Relaxed structures: P4/nmm HfSiS(001) on Fm-3m Cu(100)

5 cells of HfSiS(001) on 10 of Cu(100), with [2-10] along [01-2]; the film is strained by +1.6% and +1.6% in the plane and −0.8% along its normal. The learned potential PET-MAD placed the film on the substrate, for up to three pairs of terminations. DFT then relaxed up to 6 Å on each side of the interface, with the rest of the substrate held and the rest of the film rigid, and the same atoms of each slab alone.

The interface (70 Cu, 20 Hf, 20 S and 20 Si atoms), relaxed in r2SCAN+rVV10:
130
Lattice="2.5239 7.5718 0 -7.5718 2.5239 0 0 0 40.32" pbc="T T F"
Cu -5.048 2.523 6.915
Cu -2.524 2.523 6.915
Cu 0 2.523 6.915
Cu -5.048 5.047 6.915
Cu -2.524 5.047 6.915
Cu 0 5.047 6.915
Cu -5.048 7.571 6.915
Cu -2.524 7.57 6.915
Cu 0 7.57 6.915
Cu 2.524 7.571 6.915
Cu -1.263 1.261 8.633
Cu -6.311 3.785 8.633
Cu -3.787 3.785 8.633
Cu -1.263 3.784 8.633
Cu 1.261 3.784 8.633
Cu -3.787 6.308 8.633
Cu -1.263 6.308 8.633
Cu 1.261 6.308 8.633
Cu -3.787 8.832 8.633
Cu -1.263 8.832 8.633
Cu 0.001 0.001 10.411
Cu -5.047 2.525 10.411
Cu -2.523 2.525 10.411
Cu 0.001 2.525 10.411
Cu -5.047 5.049 10.411
Cu -2.523 5.049 10.411
Cu 0.001 5.049 10.411
Cu -5.047 7.573 10.411
Cu -2.523 7.573 10.411
Cu 0.001 7.573 10.411
Cu -3.786 1.262 12.165
Cu -1.262 1.262 12.165
Cu -6.31 3.786 12.165
Cu -3.786 3.786 12.165
Cu -1.262 3.786 12.165
Cu 1.262 3.786 12.165
Cu -3.786 6.31 12.165
Cu -1.262 6.31 12.165
Cu 1.262 6.31 12.165
Cu -3.786 8.834 12.165
Cu 0.001 0.007 13.985
Cu -5.043 2.529 13.978
Cu -2.515 2.523 13.987
Cu 0.001 2.523 14.007
Cu -5.054 5.047 13.985
Cu -2.526 5.043 13.979
Cu 0.001 5.039 13.987
Cu -5.052 7.574 13.978
Cu -2.522 7.571 13.976
Cu 0.006 7.567 13.978
Cu -1.263 1.235 15.826
Cu -3.77 1.26 15.787
Cu -6.285 3.78 15.824
Cu -3.784 3.787 15.806
Cu -1.283 3.789 15.827
Cu -6.302 6.329 15.826
Cu -3.798 6.308 15.789
Cu -1.26 6.295 15.79
Cu 1.264 6.309 15.806
Cu -3.784 8.847 15.786
Cu -2.518 7.57 17.493
Cu 0.003 0.031 17.631
Cu -5.033 2.528 17.611
Cu -2.487 2.524 17.621
Cu 0 2.52 17.551
Cu -5.083 5.046 17.634
Cu -2.53 5.046 17.623
Cu 0.004 5.006 17.624
Cu -5.048 7.578 17.614
Cu 0.006 7.557 17.622
S -3.512 2.026 19.632
S -3.966 5.473 19.629
S -0.417 6.045 19.638
S -4.542 9.022 19.623
S 0.045 2.485 19.754
Hf -5.503 3.496 20.582
Hf -1.976 3.998 20.582
Hf -6.013 7.032 20.582
Hf -2.478 7.533 20.56
Hf 1.058 8.036 20.583
Si -1.724 2.231 22.693
Si -7.27 3.239 22.692
Si -3.739 3.747 22.688
Si -0.208 4.256 22.692
Si -5.754 5.264 22.691
Si -2.226 5.768 22.679
Si 1.309 6.271 22.688
Si -4.242 7.281 22.678
Si -0.713 7.784 22.679
Si -2.729 9.297 22.678
Hf -3.487 1.98 24.83
Hf 0.047 2.485 24.83
Hf -3.992 5.514 24.83
Hf -0.458 6.019 24.83
Hf -4.496 9.047 24.83
S -5.506 3.495 25.701
S -1.972 3.999 25.701
S -6.011 7.028 25.701
S -2.477 7.533 25.701
S 1.056 8.038 25.701
S -3.487 1.98 27.618
S 0.047 2.484 27.618
S -3.992 5.513 27.618
S -0.458 6.018 27.618
S -4.496 9.047 27.618
Hf -5.506 3.493 28.489
Hf -1.972 3.998 28.489
Hf -6.011 7.027 28.489
Hf -2.477 7.532 28.489
Hf 1.056 8.037 28.489
Si -1.722 2.232 30.605
Si -7.275 3.244 30.606
Si -3.742 3.749 30.606
Si -0.208 4.253 30.606
Si -5.761 5.261 30.605
Si -2.227 5.766 30.605
Si 1.306 6.271 30.605
Si -4.246 7.282 30.606
Si -0.713 7.787 30.606
Si -2.732 9.299 30.605
Hf -3.486 1.981 32.714
Hf 0.047 2.486 32.714
Hf -3.991 5.515 32.714
Hf -0.458 6.019 32.714
Hf -4.496 9.048 32.714
S -5.506 3.496 33.67
S -1.972 4.001 33.67
S -6.011 7.029 33.67
S -2.477 7.534 33.67
S 1.056 8.039 33.67

The strained slab of P4/nmm HfSiS(001) alone (20 Hf, 20 S and 20 Si atoms), relaxed in r2SCAN+rVV10:
60
Lattice="2.5239 7.5718 0 -7.5718 2.5239 0 0 0 28" pbc="T T F"
S -3.473 1.969 6.937
S 0.061 2.474 6.937
S -3.977 5.503 6.937
S -0.444 6.007 6.937
S -4.482 9.036 6.937
Hf -5.492 3.484 7.92
Hf -1.958 3.988 7.92
Hf -5.997 7.017 7.92
Hf -2.463 7.522 7.92
Hf 1.07 8.027 7.92
Si -1.706 2.222 10.031
Si -7.259 3.231 10.031
Si -3.725 3.736 10.031
Si -0.192 4.24 10.031
Si -5.744 5.25 10.031
Si -2.211 5.755 10.031
Si 1.323 6.26 10.031
Si -4.23 7.269 10.031
Si -0.697 7.774 10.031
Si -2.716 9.289 10.031
Hf -3.473 1.968 12.171
Hf 0.061 2.473 12.171
Hf -3.977 5.502 12.171
Hf -0.444 6.007 12.171
Hf -4.482 9.036 12.171
S -5.492 3.483 13.042
S -1.958 3.987 13.042
S -5.996 7.016 13.042
S -2.463 7.521 13.042
S 1.071 8.026 13.042
S -3.473 1.968 14.959
S 0.061 2.473 14.959
S -3.977 5.501 14.959
S -0.444 6.006 14.959
S -4.482 9.035 14.959
Hf -5.492 3.482 15.83
Hf -1.958 3.986 15.83
Hf -5.997 7.015 15.83
Hf -2.463 7.52 15.83
Hf 1.07 8.025 15.83
Si -1.708 2.22 17.945
Si -7.261 3.232 17.946
Si -3.727 3.737 17.946
Si -0.194 4.242 17.946
Si -5.746 5.249 17.945
Si -2.213 5.754 17.945
Si 1.321 6.259 17.945
Si -4.232 7.27 17.946
Si -0.699 7.775 17.946
Si -2.718 9.287 17.945
Hf -3.472 1.969 20.055
Hf 0.061 2.474 20.055
Hf -3.977 5.503 20.055
Hf -0.443 6.008 20.055
Hf -4.482 9.036 20.055
S -5.492 3.484 21.011
S -1.958 3.989 21.011
S -5.996 7.017 21.011
S -2.463 7.522 21.011
S 1.071 8.027 21.011
